Relaxed crystal structures

RbSc(SeO3)2 (P63mc), relaxed in PBE:
{"group": "P6_3mc", "cell": {"a": 5.674, "c": 12.804}, "sites": [["Rb", "2b", "1/3", "2/3", 0], ["Sc", "2b", "1/3", "2/3", 0.3064], ["Se", "2a", 0, 0, 0.3409], ["Se", "2b", "1/3", "2/3", 0.6551], ["O", "6c", 0.1568, 0.8432, 0.4028], ["O", "6c", 0.4919, 0.5081, 0.7107]]}

KScSi2O6 (C2/c), relaxed in PBE:
{"group": "C2/c", "cell": {"a": 10.043, "b": 9.39, "c": 5.45, "beta": 104.25}, "sites": [["K", "4e", 0, 0.3123, 0.25], ["Sc", "4e", 0, 0.8922, 0.25], ["Si", "8f", 0.2834, 0.0852, 0.2053], ["O", "8f", 0.1151, 0.069, 0.1284], ["O", "8f", 0.3535, 0.2406, 0.2653], ["O", "8f", 0.3397, 0.0098, -0.028]]}

Sc2(SO4)3 (R32), relaxed in PBE:
{"group": "R32", "cell": {"a": 8.479, "c": 12.603}, "sites": [["Sc", "6c", 0, 0, 0.1959], ["S", "9d", 0.2815, 0, 0], ["O", "18f", 0.1486, -0.068, 0.0892], ["O", "18f", 0.4585, 0.1548, 0.0351]]}

RbSc(SO4)2 (P-3), relaxed in PBE:
{"group": "P-3", "cell": {"a": 5.158, "c": 8.51}, "sites": [["Rb", "1b", 0, 0, 0.5], ["Sc", "1a", 0, 0, 0], ["S", "2d", "1/3", "2/3", 0.2087], ["O", "2d", "1/3", "2/3", 0.3808], ["O", "6g", 0.1047, 0.74, 0.1476]]}

Y2ScAlO6 (P21/c), relaxed in PBE:
{"group": "P2_1/n", "cell": {"a": 5.326, "b": 5.583, "c": 7.702, "beta": 89.66}, "sites": [["Y", "4e", 0.9825, 0.0617, 0.2501], ["Sc", "2b", 0.5, 0, 0], ["Al", "2c", 0, 0.5, 0], ["O", "4e", 0.1106, 0.4591, 0.2388], ["O", "4e", 0.708, 0.3113, 0.0558], ["O", "4e", 0.1854, 0.2078, 0.9402]]}

LiScSiO4 (Cmcm), relaxed in PBE:
{"group": "Cmcm", "cell": {"a": 5.571, "b": 8.437, "c": 6.374}, "sites": [["Li", "4c", 0, 0.6679, 0.25], ["Sc", "4a", 0, 0, 0], ["Si", "4c", 0, 0.35, 0.25], ["O", "8f", 0, 0.2425, 0.0389], ["O", "8g", 0.2378, 0.4732, 0.25]]}
